Relaxed surfaces of BaZrSe3 (Pnma)

Miller indices refer to the conventional cell with roughly a = 7.4 Å, b = 10.4 Å, c = 7.3 Å. A slab's termination, or an adsorbate's site, needn't be the most stable one. Unless it was free, the lattice is the bulk crystal's, which may come from another functional.

A (100) slab (8 Ba, 24 Se and 8 Zr atoms), relaxed in r2SCAN+rVV10:
40
Lattice="7.222 0 0 0 10.4181 0 0 0 30.0298" pbc="T T F"
Se 1.333 5.385 8.001
Se 1.333 10.242 8.001
Se 4.15 7.814 9.057
Se 3.6 2.605 9.239
Ba 0.286 2.605 9.406
Zr 3.327 5.327 9.456
Zr 3.327 10.3 9.456
Ba 0.111 7.814 9.859
Se 5.768 0.267 10.878
Se 5.768 4.942 10.878
Se 2.181 5.569 11.706
Se 2.181 10.058 11.706
Ba 3.826 2.605 12.559
Zr 7.046 0.006 13.1
Se 0.569 2.605 13.099
Zr 7.046 5.203 13.1
Se 6.763 7.814 13.141
Ba 3.522 7.814 13.697
Se 5.019 0.396 14.658
Se 5.019 4.813 14.658
Se 1.408 5.605 15.372
Se 1.408 10.022 15.372
Ba 7.133 2.605 16.333
Se 3.152 2.605 16.888
Zr 3.435 5.215 16.93
Se 4.18 7.814 16.931
Zr 3.435 10.412 16.93
Ba 0.215 7.814 17.471
Se 5.792 0.36 18.324
Se 5.792 4.849 18.324
Se 2.157 5.476 19.152
Se 2.157 10.151 19.152
Ba 3.722 2.605 20.171
Zr 6.938 0.118 20.574
Zr 6.938 5.091 20.574
Ba 3.897 7.814 20.624
Se 7.211 7.814 20.791
Se 0.539 2.605 20.973
Se 4.944 0.176 22.029
Se 4.944 5.033 22.029

A (001) slab (8 Ba, 24 Se and 8 Zr atoms), relaxed in r2SCAN+rVV10:
40
Lattice="7.475 0 0 0 10.4181 0 0 0 29.5198" pbc="T T F"
Se 5.28 5.399 7.892
Se 5.28 10.228 7.892
Se 0.144 2.605 9.017
Ba 4.253 2.605 9.405
Ba 3.713 7.814 9.445
Zr 7.185 0.01 9.459
Zr 7.185 5.199 9.459
Se 0.315 7.814 9.651
Se 2.291 0.298 10.687
Se 2.291 4.911 10.687
Se 5.942 0.301 11.627
Se 5.942 4.908 11.627
Se 3.779 7.814 12.629
Ba 0.513 2.605 12.715
Zr 3.524 0.012 12.945
Zr 3.524 5.197 12.945
Ba 7.01 7.814 13.05
Se 3.718 2.605 13.498
Se 1.409 5.529 14.375
Se 1.409 10.098 14.375
Se 5.147 5.529 15.145
Se 5.147 10.098 15.145
Se 7.456 2.605 16.022
Ba 3.273 7.814 16.47
Zr 7.262 0.012 16.575
Zr 7.262 5.197 16.575
Ba 4.25 2.605 16.805
Se 0.041 7.814 16.891
Se 2.205 0.301 17.893
Se 2.205 4.908 17.893
Se 6.029 0.298 18.832
Se 6.029 4.911 18.832
Se 4.053 7.814 19.868
Zr 3.448 0.01 20.061
Ba 0.515 2.605 20.115
Zr 3.448 5.199 20.061
Ba 7.45 7.814 20.075
Se 3.882 2.605 20.503
Se 1.542 5.399 21.628
Se 1.542 10.228 21.628

A (101) slab (8 Ba, 24 Se and 8 Zr atoms), relaxed in r2SCAN+rVV10:
40
Lattice="10.3939 0 0 0 10.4181 0 0 0 26.2082" pbc="T T F"
Se 0.421 0.48 7.762
Se 0.421 4.729 7.762
Ba 8.403 2.605 8.361
Ba 2.561 2.605 8.686
Se 5.559 2.605 9.788
Se 7.868 5.567 9.878
Se 7.868 10.06 9.878
Zr 0.135 5.256 10.177
Se 0.536 7.814 10.209
Zr 0.135 10.371 10.177
Se 5.05 7.814 10.704
Zr 5.446 0.044 10.78
Zr 5.446 5.165 10.78
Se 2.81 0.308 10.933
Se 2.81 4.901 10.933
Se 10.28 2.605 10.964
Ba 7.816 7.814 12.523
Ba 2.546 7.814 12.798
Se 10.147 5.588 13.043
Se 10.147 10.039 13.043
Se 5.98 0.379 13.166
Se 5.98 4.83 13.166
Ba 3.187 2.605 13.41
Ba 8.311 2.605 13.686
Se 5.847 7.814 15.244
Se 2.923 5.517 15.276
Se 2.923 10.11 15.276
Zr 0.287 5.253 15.429
Zr 0.287 10.374 15.429
Se 0.683 2.605 15.504
Zr 5.598 0.047 16.031
Se 5.197 2.605 15.999
Zr 5.598 5.162 16.031
Se 8.259 0.358 16.33
Se 8.259 4.851 16.33
Se 0.174 7.814 16.42
Ba 3.173 7.814 17.522
Ba 7.725 7.814 17.847
Se 5.313 5.689 18.446
Se 5.313 9.939 18.446

A (121) slab (12 Ba, 36 Se and 12 Zr atoms), relaxed in r2SCAN+rVV10:
60
Lattice="10.3939 0 0 -0.3577 14.712 0 0 0 26.3248" pbc="T T F"
Se 5.165 2.377 7.974
Se -0.082 5.069 8.011
Se 5.423 9.709 8.075
Se -0.174 12.306 8.066
Se 2.674 7.342 8.784
Se 8.029 0.436 9.251
Ba 7.741 3.823 9.446
Se 2.462 14.42 9.4
Zr 5.336 0.397 9.469
Ba 2.627 3.848 9.465
Zr 0.158 7.05 9.512
Zr -0.21 14.312 9.485
Zr 5.157 7.738 9.557
Ba 2.786 11.073 9.652
Se 7.866 7.338 9.768
Ba 7.93 10.8 9.824
Se 0.42 2.091 11.034
Se 5.012 5.299 11.025
Se 0.307 9.481 10.993
Se 5.518 12.645 10.965
Se 5.012 1.571 11.68
Se 0.638 5.848 11.686
Se 4.65 8.975 11.683
Se 9.833 13.194 11.721
Ba 7.808 0.365 12.725
Se 7.971 3.798 12.657
Ba 2.406 0.214 13.105
Se 2.591 11.722 13.107
Zr 0.179 3.71 13.162
Zr 5.376 3.71 13.162
Ba 8.345 7.206 13.22
Se 7.802 10.411 13.218
Zr 0 11.066 13.162
Zr 5.197 11.066 13.162
Ba 2.944 7.055 13.6
Se 2.781 3.623 13.668
Se 10.114 1.572 14.639
Se 5.74 5.849 14.644
Se 0.561 8.938 14.604
Se 5.744 13.157 14.642
Se 5.739 2.121 15.3
Se -0.063 5.329 15.291
Se -0.307 12.652 15.332
Se 4.876 9.488 15.359
Ba 2.464 11.332 16.5
Se 2.886 0.082 16.557
Ba 7.608 11.059 16.673
Zr 0.2 0.37 16.813
Zr 0.21 7.82 16.84
Zr 5.237 14.394 16.768
Ba 3.01 3.597 16.879
Ba 8.125 3.572 16.86
Zr 5.416 7.023 16.855
Se 7.932 7.712 16.925
Se 2.722 6.985 17.074
Se 8.078 0.079 17.541
Se 4.971 12.423 18.25
Se 0.44 2.351 18.314
Se 0.174 9.826 18.259
Se 5.586 5.043 18.351
